Relaxed structures from a DFT study of these cases:
- N on O's site near the interface of amorphous HfO2 on amorphous InGa3Zn2O8
- N on O's site with added H near the interface of amorphous HfO2 on amorphous InGa3Zn2O8

They can include metastable forms and reference structures, such as a clean host or a free molecule. Learned potentials proposed many of the starting structures, and made any amorphous part.

A periodic cell (Ga30Hf40In10NO159Zn20, charge -1), relaxed in r2SCAN:
260
Lattice="11 0 0 0 11 0 0 0 25.96" pbc="T T T"
O 6.281 8.362 0.002
Ga 0.841 4.838 0.199
O 0.586 1.296 0.341
Ga 1.798 9.331 0.578
O 4.295 10.966 0.641
O 4.487 5.722 0.742
O 0.531 8.018 0.797
O 3.439 8.44 0.933
Zn 4.767 1.872 0.978
O 10.253 5.821 0.951
In 9.703 2.423 1.079
O 7.671 9.957 1.312
Zn 7.259 0.848 1.704
O 1.798 5.487 1.7
O 7.141 5.831 1.714
Zn 7.067 7.957 1.779
In 9.75 9.822 1.825
O 0.977 10.36 1.929
Ga 1.366 1.261 2.106
O 3.112 2.001 2.097
O 6.245 2.582 2.149
Zn 5.694 4.525 2.144
Ga 4.469 9.749 2.088
O 0.527 2.986 2.337
Ga 0.494 6.773 2.275
O 9.017 7.768 2.313
O 9.295 0.869 2.491
Ga 8.858 5.643 2.533
O 8.937 3.751 2.575
In 3.444 6.705 2.554
Zn 2.549 3.784 2.672
O 5.218 8.038 2.857
O 5.741 0.027 2.959
O 1.69 7.894 3.126
O 4.172 4.778 3.358
O 3.274 10.231 3.399
O 10.557 5.814 3.576
Zn 4.043 1.032 3.651
Zn 7.63 2.839 3.661
Ga 1.464 9.688 3.749
Ga 0.02 4.017 3.833
O 10.292 9.641 3.951
O 1.159 0.769 4.098
O 8.103 6.11 4.284
Ga 6.766 10.694 4.427
In 10.076 0.776 4.55
O 1.75 4.05 4.545
In 9.128 7.933 4.506
O 7.194 8.941 4.626
Ga 5.601 7.924 4.672
O 3.19 6.609 4.843
O 8.003 1.02 4.941
O 10.091 2.96 5.024
O 6.587 3.653 5.005
O 3.694 2.171 5.095
Ga 3.31 4.813 5.157
Ga 7.17 5.254 5.59
O 1.556 9.279 5.586
O 5.889 6.55 5.815
O 4.351 8.735 5.829
O 5.847 0.27 5.904
In 2 1.335 6.017
Ga 2.65 7.888 5.985
Zn 5.136 2.934 6.052
O 9.72 7.88 6.496
O 10.682 0.262 6.571
Ga 7.4 1.088 6.789
Ga 10.328 3.391 6.796
O 4.043 4.463 6.825
Zn 0.027 9.295 6.766
Ga 4.653 10.242 6.845
O 7.993 5.033 7.235
O 0.925 2.596 7.321
O 10.563 5.138 7.25
N 3.233 0.283 7.458
Zn 5.65 7.505 7.459
O 6.188 2.263 7.57
O 8.984 2.288 7.58
Ga 9.145 6.513 7.633
O 2.022 7.433 7.673
O 8.198 10.784 7.9
O 5.794 9.401 7.998
Ga 9.869 0.634 8.219
Zn 0.923 5.885 8.286
O 7.544 7.408 8.346
Zn 4.614 1.463 8.466
In 7.539 3.537 8.727
Ga 4.147 4.752 8.728
O 0.467 9.861 8.687
Ga 7.514 9.252 8.781
O 4.525 6.707 8.851
Ga 2.28 10.472 8.868
Zn 1.58 2.677 9.064
O 3.569 2.991 9.135
O 10.257 6.86 9.212
Ga 2.835 7.438 9.41
O 5.909 4.643 9.564
O 2.365 5.51 9.603
O 3.407 9.206 9.656
O 1.957 0.859 10.042
Ga 10.773 8.695 9.993
O 9.896 1.011 10.053
In 6.342 6.635 10.147
O 8.998 9.282 10.1
O 4.828 0.622 10.226
O 7.097 2.092 10.182
O 6.461 8.895 10.427
O 8.821 4.19 10.468
O 1.339 7.835 10.612
O 0.961 3.266 10.744
Ga 9.538 5.89 10.679
Ga 4.866 9.858 10.657
Ga 8.259 0.961 10.978
In 3.536 1.993 11.1
Zn 0.484 0.483 11.161
O 8.133 6.873 11.226
Ga 1.814 4.844 11.4
Zn 7.229 3.463 11.611
O 3.514 4.026 11.688
O 10.959 5.439 11.734
Ga 7.974 8.824 11.658
O 5.098 6.738 11.852
O 0.116 9.645 11.857
In 10.255 3.153 12.034
O 7.717 10.697 12.198
O 4.68 9.553 12.428
O 8.405 2.084 12.538
Ga 4.725 5.099 12.476
Ga 1.162 8.091 12.488
O 2.121 6.38 12.819
O 3.042 1.079 12.896
O 0.123 1.331 12.893
O 6.177 4.11 12.992
Zn 5.723 8.092 13.19
O 1.323 3.83 13.33
O 7.618 8.309 13.373
O 10.641 7.512 13.489
Zn 10.406 10.422 13.466
Zn 3.491 10.279 13.642
O 9.713 4.226 13.8
Hf 0.231 5.585 13.865
Hf 1.75 2.086 14.034
O 2.19 8.682 14.023
Hf 7.479 0.803 14.079
O 4.268 5.285 14.323
Zn 8.961 7.584 14.529
O 5.825 2.018 14.72
Hf 3.186 6.954 14.684
O 8.941 10.667 14.749
O 4.935 7.966 14.958
Hf 5.605 3.99 15.059
O 0.452 10.618 15.098
O 8.589 2.132 15.326
O 1.656 5.72 15.35
O 6.14 10.608 15.293
O 3.237 2.619 15.462
O 3.262 10.687 15.52
O 7.231 5.026 15.592
O 10.047 5.969 15.623
O 0.658 2.034 15.749
Hf 9.063 4.128 15.766
Hf 10.028 0.835 16.094
Hf 4.67 0.987 16.11
O 7.966 7.898 16.148
Hf 1.602 9.437 16.162
Hf 6.173 8.85 16.431
O 2.745 7.68 16.6
O 0.014 8.095 16.744
O 10.956 4.052 16.975
Hf 1.897 2.984 17.139
O 5.388 3.931 17.071
Hf 0.659 6.177 17.06
O 10.069 10.373 17.518
O 5.983 1.188 17.633
O 5.484 7.164 17.555
O 8.439 4.255 17.704
Hf 9.14 8.476 17.749
Hf 6.828 5.589 17.812
O 3.519 1.832 17.861
O 9.573 1.813 17.879
O 4.931 9.699 17.92
O 7.474 9.651 17.942
O 2.146 10.096 17.906
O 2.168 4.827 17.998
Hf 3.691 8.061 18.444
O 1.092 1.82 18.585
O 8.232 6.818 18.675
Hf 5.283 2.812 18.825
Hf 10.077 3.624 18.863
O 10.747 5.735 18.88
O 1.663 7.507 18.998
Hf 6.402 10.908 19.233
Hf 10.053 0.397 19.267
Hf 2.666 0.499 19.316
O 6.087 4.733 19.448
O 10.13 8.415 19.555
O 3.839 6.419 19.67
O 6.924 2.07 19.811
Hf 1.779 5.615 19.917
O 4.622 0.919 19.993
O 3.258 9.398 20.103
O 8.35 10.789 20.134
O 8.862 4.497 20.241
O 0.768 10.772 20.166
O 0.724 3.902 20.325
O 4.167 3.423 20.435
Hf 9.453 6.474 20.433
O 9.853 2.072 20.459
Hf 0.965 8.758 20.517
O 6.132 9.727 20.953
O 2.351 1.589 21.145
Hf 4.73 5.3 21.193
Hf 7.62 3.25 21.278
O 0.4 6.77 21.26
O 8.05 7.664 21.316
Hf 0.548 2.293 21.527
O 2.649 5.579 21.748
Hf 8.103 9.605 21.817
Hf 4.358 9.026 21.878
O 10.264 9.471 21.933
Hf 4.194 1.993 22.014
O 6.629 4.88 21.994
O 5.287 7.16 22.014
O 2.266 8.424 22.162
O 6.212 2.127 22.495
O 9.125 5.69 22.453
O 4.207 10.945 22.524
O 8.684 2.803 22.945
O 4.224 3.957 22.913
Hf 7.227 6.654 22.947
O 0.45 3.471 23.125
Hf 1.612 6.742 23.081
O 0.422 0.92 23.224
O 7.206 8.68 23.497
O 8.663 10.745 23.494
Hf 10.655 10.14 23.75
Hf 9.627 4.378 23.885
O 3.149 1.696 24.027
O 0.288 8.18 23.953
O 4.274 8.898 24.024
Hf 7.087 2.179 24.393
O 3.087 6.349 24.406
O 0.294 5.776 24.515
O 5.775 5.944 24.471
Hf 3.897 10.834 24.563
O 6.06 0.293 24.667
Hf 1.245 2.176 24.659
O 8.468 6.514 24.726
Hf 4.124 4.469 24.804
O 1.908 10.249 24.961
O 8.01 3.899 25.077
Hf 7.479 9.945 25.148
O 5.41 2.985 25.399
Hf 10.167 7.342 25.401
Hf 4.61 7.431 25.393
O 10.652 3.486 25.523
O 2.305 3.817 25.476
O 9.585 9.396 25.514
Zn 7.166 5.451 25.818
O 8.197 1.254 25.871

A periodic cell (Ga30Hf40In10NO159Zn20, net moment 1 μB), relaxed in r2SCAN:
260
Lattice="11 0 0 0 11 0 0 0 25.96" pbc="T T T"
O 6.282 8.353 0
Ga 0.844 4.831 0.193
O 0.586 1.297 0.339
Ga 1.801 9.322 0.563
O 4.295 10.979 0.638
O 4.496 5.722 0.76
O 0.526 8.014 0.781
O 3.447 8.434 0.914
Zn 4.774 1.873 0.996
O 10.251 5.811 0.966
In 9.704 2.414 1.063
O 7.677 9.945 1.313
Zn 7.263 0.835 1.681
O 1.806 5.503 1.69
O 7.16 5.803 1.711
Zn 7.074 7.953 1.768
In 9.764 9.815 1.793
O 0.981 10.349 1.912
Ga 1.377 1.256 2.074
O 6.286 2.61 2.118
Zn 5.67 4.544 2.107
Ga 4.483 9.746 2.058
O 3.136 1.995 2.16
O 0.586 3.033 2.296
Ga 0.492 6.781 2.261
O 9.02 7.755 2.318
O 9.304 0.868 2.475
Ga 8.866 5.672 2.526
In 3.446 6.743 2.517
Zn 2.554 3.818 2.596
O 9.042 3.753 2.698
O 5.237 8.043 2.843
O 5.737 0.041 2.958
O 1.686 7.901 3.1
O 4.156 4.79 3.36
O 3.267 10.189 3.362
Zn 7.582 2.834 3.636
O 10.589 5.833 3.6
Zn 4.005 0.95 3.698
Ga 10.909 4.011 3.735
Ga 1.468 9.68 3.739
O 10.307 9.623 3.923
O 1.122 0.816 4.016
O 8.115 6.108 4.284
Ga 6.792 10.71 4.404
In 10.047 0.704 4.538
In 9.141 7.93 4.508
O 1.801 3.992 4.587
O 7.214 8.953 4.614
Ga 5.616 7.947 4.659
O 3.152 6.668 4.817
O 7.999 1.082 4.907
O 6.53 3.663 4.979
O 10.337 2.885 5.087
Ga 3.368 4.919 5.139
O 3.722 1.885 5.296
In 1.723 2.093 5.603
Ga 7.16 5.248 5.565
O 1.548 9.302 5.58
O 5.856 6.532 5.779
O 4.351 8.773 5.774
O 5.913 0.258 5.911
Ga 2.655 7.937 5.995
Zn 5.102 2.936 6.064
O 9.709 7.9 6.501
O 10.534 0.221 6.561
Ga 7.42 1.11 6.784
O 3.986 4.442 6.814
Zn 0.022 9.321 6.756
Ga 4.755 10.205 6.836
Ga 10.246 3.449 6.855
O 8.036 5.007 7.181
O 10.587 5.184 7.23
O 0.837 2.592 7.39
O 6.208 2.303 7.547
Zn 5.695 7.425 7.461
O 8.951 2.305 7.578
Ga 9.16 6.519 7.628
N 3.479 0.233 7.7
O 2.049 7.453 7.679
O 5.853 9.303 7.954
O 8.141 10.823 7.964
Ga 9.838 0.637 8.225
Zn 0.932 5.915 8.307
O 7.565 7.359 8.366
Zn 4.783 1.503 8.602
In 7.534 3.566 8.732
O 0.477 9.855 8.684
Ga 4.13 4.75 8.753
O 4.53 6.693 8.849
Ga 7.536 9.224 8.789
Ga 2.255 10.446 8.914
Zn 1.621 2.651 9.076
O 3.593 2.98 9.15
O 10.272 6.862 9.219
Ga 2.856 7.438 9.42
O 5.905 4.65 9.555
O 2.371 5.505 9.604
O 3.437 9.208 9.669
O 9.88 1.019 10.048
Ga 10.782 8.69 10.004
O 1.947 0.845 10.062
O 9.005 9.268 10.095
O 7.072 2.099 10.162
In 6.339 6.631 10.177
O 4.841 0.625 10.328
O 8.818 4.196 10.446
O 6.462 8.89 10.428
O 1.363 7.841 10.612
Ga 9.538 5.892 10.684
Ga 4.874 9.848 10.712
O 0.978 3.249 10.75
Ga 8.235 0.967 10.968
In 3.494 1.991 11.145
Zn 0.455 0.481 11.166
O 8.136 6.873 11.238
Ga 1.813 4.833 11.416
Zn 7.218 3.465 11.605
O 3.519 4.028 11.685
O 10.956 5.42 11.731
Ga 7.979 8.825 11.666
O 5.082 6.743 11.861
O 0.109 9.632 11.852
In 10.249 3.15 12.034
O 7.711 10.695 12.187
O 8.384 2.091 12.521
Ga 4.713 5.104 12.493
Ga 1.164 8.079 12.495
O 4.688 9.535 12.47
O 2.12 6.365 12.821
O 3.004 1.049 12.918
O 0.087 1.323 12.888
O 6.188 4.138 12.985
Zn 5.738 8.074 13.217
O 1.319 3.811 13.331
O 7.628 8.308 13.381
O 10.637 7.498 13.48
Zn 10.396 10.403 13.469
Zn 3.484 10.263 13.669
O 9.713 4.216 13.805
Hf 0.231 5.574 13.87
O 2.181 8.671 14.029
Hf 7.462 0.799 14.08
Hf 1.707 2.059 14.053
O 4.268 5.276 14.338
Zn 8.958 7.556 14.541
O 5.803 2.024 14.705
Hf 3.182 6.948 14.698
O 8.932 10.664 14.742
O 4.932 7.957 14.972
Hf 5.637 4.001 15.053
O 0.465 10.645 15.086
O 8.56 2.129 15.323
O 6.132 10.614 15.291
O 1.653 5.71 15.355
O 3.189 2.585 15.472
O 3.265 10.665 15.544
O 7.25 5.038 15.592
O 10.046 5.966 15.621
O 0.606 2.056 15.759
Hf 9.073 4.117 15.776
Hf 10.006 0.832 16.093
Hf 4.652 0.997 16.108
O 7.956 7.893 16.155
Hf 1.585 9.44 16.172
Hf 6.17 8.858 16.438
O 2.731 7.679 16.604
O 0.004 8.094 16.737
O 10.951 4.064 16.988
Hf 1.88 2.982 17.145
O 5.388 3.93 17.058
Hf 0.661 6.18 17.066
O 10.083 10.372 17.514
O 5.97 1.192 17.628
O 5.479 7.168 17.558
O 8.433 4.255 17.708
Hf 9.136 8.478 17.748
Hf 6.83 5.6 17.808
O 3.508 1.838 17.871
O 9.558 1.815 17.876
O 4.933 9.699 17.935
O 7.479 9.666 17.932
O 2.136 10.087 17.916
O 2.167 4.823 18.003
Hf 3.688 8.063 18.443
O 1.074 1.811 18.59
O 8.231 6.822 18.677
Hf 5.278 2.818 18.816
Hf 10.066 3.626 18.866
O 10.745 5.736 18.886
O 1.659 7.502 18.996
Hf 6.398 10.912 19.227
Hf 10.054 0.401 19.261
Hf 2.661 0.496 19.318
O 6.078 4.741 19.439
O 10.13 8.414 19.553
O 3.837 6.427 19.675
O 6.917 2.072 19.806
Hf 1.778 5.612 19.917
O 4.619 0.92 19.997
O 3.252 9.398 20.106
O 8.349 10.79 20.131
O 8.855 4.501 20.244
O 0.763 10.775 20.175
O 0.718 3.901 20.329
O 4.165 3.424 20.429
Hf 9.455 6.475 20.432
O 9.841 2.074 20.461
Hf 0.965 8.758 20.512
O 6.13 9.724 20.947
O 2.349 1.587 21.146
Hf 4.733 5.298 21.181
Hf 7.623 3.24 21.273
O 0.402 6.77 21.263
O 8.046 7.66 21.313
Hf 0.545 2.288 21.519
O 2.652 5.574 21.748
Hf 8.098 9.602 21.806
Hf 4.359 9.023 21.87
O 10.258 9.465 21.927
Hf 4.198 1.986 21.996
O 6.631 4.873 21.989
O 5.287 7.155 22.02
O 2.268 8.42 22.163
O 6.215 2.122 22.498
O 9.13 5.689 22.457
O 4.21 10.941 22.522
O 8.683 2.797 22.949
O 4.225 3.947 22.905
Hf 7.228 6.647 22.936
O 0.453 3.464 23.127
Hf 1.615 6.74 23.072
O 0.419 0.915 23.222
O 7.201 8.674 23.493
O 8.657 10.739 23.49
Hf 10.649 10.136 23.736
Hf 9.628 4.369 23.878
O 0.285 8.174 23.945
O 3.15 1.697 24.024
O 4.276 8.897 24.022
Hf 7.086 2.175 24.39
O 3.085 6.334 24.412
O 0.298 5.769 24.52
O 5.772 5.925 24.472
Hf 1.249 2.17 24.646
Hf 3.899 10.836 24.553
O 6.066 0.29 24.672
O 8.462 6.509 24.727
Hf 4.123 4.454 24.786
O 1.914 10.252 24.956
O 8.024 3.883 25.094
Hf 7.477 9.93 25.134
O 5.409 2.979 25.406
Hf 10.166 7.333 25.384
Hf 4.614 7.423 25.366
O 10.652 3.483 25.524
O 2.312 3.802 25.496
O 9.581 9.388 25.507
Zn 7.168 5.44 25.807
O 8.207 1.252 25.873

A periodic cell (Ga30Hf40In10NO159Zn20, charge +1), relaxed in r2SCAN:
260
Lattice="11 0 0 0 11 0 0 0 25.96" pbc="T T T"
O 8.199 1.29 0.002
Ga 0.855 4.87 0.246
O 0.599 1.308 0.376
Ga 1.845 9.364 0.538
O 4.277 0.008 0.667
O 0.683 7.972 0.691
O 4.509 5.769 0.808
Zn 4.765 1.913 0.946
O 10.213 5.843 0.965
O 3.465 8.473 0.981
In 9.742 2.415 1.098
O 7.746 9.816 1.33
Zn 7.262 0.764 1.662
O 7.264 5.993 1.713
Zn 7.014 7.979 1.739
In 9.859 9.899 1.687
O 1.775 5.561 1.764
O 1.03 10.367 1.937
Ga 1.411 1.323 2.103
O 3.155 2.052 2.147
Zn 5.67 4.639 2.064
Ga 4.479 9.785 2.095
O 6.13 2.682 2.164
O 0.56 3.04 2.349
Ga 0.398 6.935 2.307
O 9.379 0.786 2.525
O 8.84 3.671 2.524
Ga 8.946 5.521 2.526
O 9.614 7.949 2.454
Zn 2.641 3.876 2.626
In 3.398 6.802 2.582
O 5.836 0.05 2.921
O 5.214 8.096 2.923
O 1.664 7.98 3.232
O 4.197 4.908 3.408
O 3.366 10.254 3.499
Zn 4.152 1.097 3.646
Zn 7.499 2.809 3.591
O 10.627 5.744 3.59
Ga 1.535 9.794 3.755
Ga 0.206 4.034 3.895
O 1.222 0.836 4.051
O 8.195 6.14 4.223
Ga 6.845 10.653 4.395
In 9.303 7.921 4.524
O 10.663 9.666 4.46
In 10.13 0.826 4.578
O 1.927 3.927 4.621
O 7.324 8.904 4.565
Ga 5.731 7.918 4.69
O 8.044 0.996 4.925
O 3.111 6.706 4.939
O 10.222 2.981 5.04
O 6.705 3.574 5.104
O 3.882 2.022 5.247
Ga 3.408 4.92 5.19
Ga 7.294 5.217 5.499
O 5.86 6.369 5.602
O 5.906 0.136 5.89
In 1.985 1.618 5.887
O 2.041 9.601 6.016
Zn 5.18 3.008 6.189
Ga 2.855 7.882 6.241
O 4.67 8.561 6.233
O 9.797 7.897 6.513
O 10.815 0.458 6.623
Zn 10.959 9.462 6.598
Ga 7.418 1.056 6.746
Ga 10.396 3.425 6.82
O 4.092 4.526 6.872
Ga 4.674 10.3 6.941
N 2.728 10.642 6.902
O 1.098 2.848 7.282
O 7.886 5.222 7.266
O 10.482 5.175 7.303
Zn 5.667 7.061 7.374
O 6.317 2.276 7.566
O 9.078 2.343 7.605
Ga 9.096 6.632 7.656
O 1.993 7.408 7.764
O 8.279 10.752 7.788
Ga 9.889 0.637 8.246
O 7.368 7.652 8.183
Zn 0.883 5.855 8.326
O 5.664 10.401 8.483
O 0.279 9.787 8.634
In 7.66 3.593 8.675
Ga 2.096 10.269 8.732
Ga 4.157 4.621 8.816
Ga 7.36 9.42 8.825
O 4.513 6.637 8.864
Zn 1.718 2.633 9.008
O 3.745 2.799 9.107
Zn 5.46 1.448 9.151
O 10.159 6.886 9.251
Ga 2.818 7.364 9.491
O 3.382 9.173 9.525
O 5.973 4.6 9.574
O 2.352 5.422 9.617
O 1.933 0.727 9.814
Ga 10.657 8.68 10.018
O 9.896 1.005 10.07
O 7.149 2.008 10.077
O 8.872 9.335 10.12
In 6.277 6.63 10.176
O 8.819 4.144 10.448
O 6.348 8.846 10.432
O 1.294 7.808 10.601
Ga 9.511 5.852 10.712
Ga 4.754 9.848 10.664
O 4.817 0.662 10.771
O 1.148 3.068 10.772
Ga 8.277 0.892 11.016
Zn 0.53 0.43 11.109
In 3.287 1.959 11.158
O 8.092 6.855 11.167
Ga 1.833 4.749 11.447
Zn 7.183 3.429 11.542
O 3.554 3.989 11.653
O 10.947 5.258 11.677
Ga 7.883 8.803 11.67
O 5.031 6.663 11.847
O 0.061 9.598 11.835
In 10.234 3.105 12.006
O 7.63 10.662 12.216
O 4.415 9.301 12.366
O 8.321 2.073 12.501
Ga 4.72 5.037 12.52
Ga 1.102 8.021 12.485
O 10.972 1.27 12.792
O 2.08 6.298 12.813
O 2.758 0.899 12.87
O 6.233 4.119 12.975
Zn 5.64 8.036 13.18
O 1.294 3.709 13.314
O 10.54 7.367 13.362
O 7.54 8.226 13.365
Zn 10.355 10.415 13.444
Zn 3.409 10.2 13.624
O 9.703 4.155 13.814
Hf 0.226 5.494 13.866
Hf 7.391 0.79 14.085
Hf 1.55 1.921 14.083
O 2.056 8.59 14.064
O 4.279 5.222 14.363
Zn 8.89 7.444 14.507
O 5.706 2.01 14.707
Hf 3.152 6.903 14.702
O 8.909 10.661 14.72
Hf 5.726 4.003 15.04
O 4.891 7.925 14.964
O 0.52 10.789 15.038
O 8.445 2.117 15.339
O 6.102 10.596 15.259
O 1.643 5.641 15.36
O 3.015 2.408 15.482
O 3.278 10.557 15.513
O 7.32 5.045 15.592
O 10.06 5.931 15.607
O 0.375 2.194 15.734
Hf 9.122 4.064 15.811
Hf 9.928 0.836 16.093
Hf 4.588 0.958 16.11
O 7.941 7.859 16.146
Hf 1.541 9.445 16.144
Hf 6.155 8.843 16.405
O 2.678 7.652 16.595
O 10.976 8.091 16.695
O 5.394 3.948 17.028
Hf 1.816 2.976 17.136
O 10.946 4.103 17.062
Hf 0.67 6.19 17.069
O 5.467 7.184 17.549
O 10.12 10.368 17.488
O 5.95 1.207 17.603
O 8.428 4.261 17.731
Hf 9.124 8.479 17.73
Hf 6.839 5.621 17.791
O 9.511 1.82 17.878
O 3.491 1.862 17.88
O 4.927 9.72 17.895
O 7.482 9.685 17.879
O 2.151 10.066 17.89
O 2.176 4.809 18.008
Hf 3.671 8.082 18.419
O 1.04 1.765 18.549
O 8.229 6.837 18.686
Hf 5.273 2.836 18.789
Hf 10.043 3.634 18.9
O 10.744 5.752 18.908
O 1.646 7.504 18.983
Hf 10.067 0.404 19.241
Hf 6.396 10.924 19.19
Hf 2.673 0.482 19.302
O 6.069 4.769 19.419
O 10.126 8.425 19.537
O 3.83 6.454 19.665
O 6.907 2.099 19.806
Hf 1.776 5.61 19.907
O 4.626 0.922 19.985
O 3.26 9.411 20.09
O 8.344 10.797 20.096
O 0.777 10.777 20.166
O 0.727 3.887 20.324
O 8.862 4.517 20.294
O 4.181 3.432 20.425
Hf 9.455 6.494 20.443
O 9.858 2.064 20.46
Hf 0.962 8.761 20.498
O 6.126 9.723 20.901
O 2.366 1.579 21.131
Hf 4.739 5.319 21.153
Hf 7.606 3.248 21.289
O 0.396 6.778 21.269
O 8.054 7.673 21.335
Hf 0.565 2.273 21.514
O 2.653 5.579 21.736
Hf 8.082 9.624 21.776
Hf 4.366 9.03 21.865
O 10.249 9.493 21.893
Hf 4.211 1.995 21.979
O 6.63 4.896 21.988
O 5.279 7.163 22.024
O 2.281 8.422 22.139
O 6.224 2.135 22.532
O 9.121 5.713 22.533
O 4.251 10.954 22.529
O 8.705 2.773 22.944
O 4.225 3.956 22.891
Hf 7.214 6.672 22.959
O 0.498 3.458 23.126
Hf 1.624 6.748 23.057
O 0.434 0.934 23.235
O 7.109 8.732 23.443
O 8.657 10.735 23.487
Hf 10.659 10.15 23.699
Hf 9.69 4.329 23.85
O 0.298 8.194 23.901
O 3.176 1.721 24.031
O 4.231 8.905 24.031
Hf 7.112 2.197 24.407
O 3.086 6.329 24.414
O 0.305 5.774 24.524
O 5.771 5.948 24.505
Hf 3.935 10.854 24.554
O 6.104 0.294 24.725
Hf 1.278 2.18 24.671
Hf 4.132 4.463 24.759
O 8.407 6.752 24.774
O 8.036 3.958 25.038
O 1.938 10.314 24.953
Hf 7.486 9.884 25.101
O 5.439 3.005 25.383
Hf 4.577 7.43 25.384
Hf 10.215 7.353 25.366
O 10.682 3.5 25.543
O 2.327 3.826 25.529
O 9.644 9.438 25.496
Zn 7.242 5.518 25.809
O 6.21 8.419 25.946
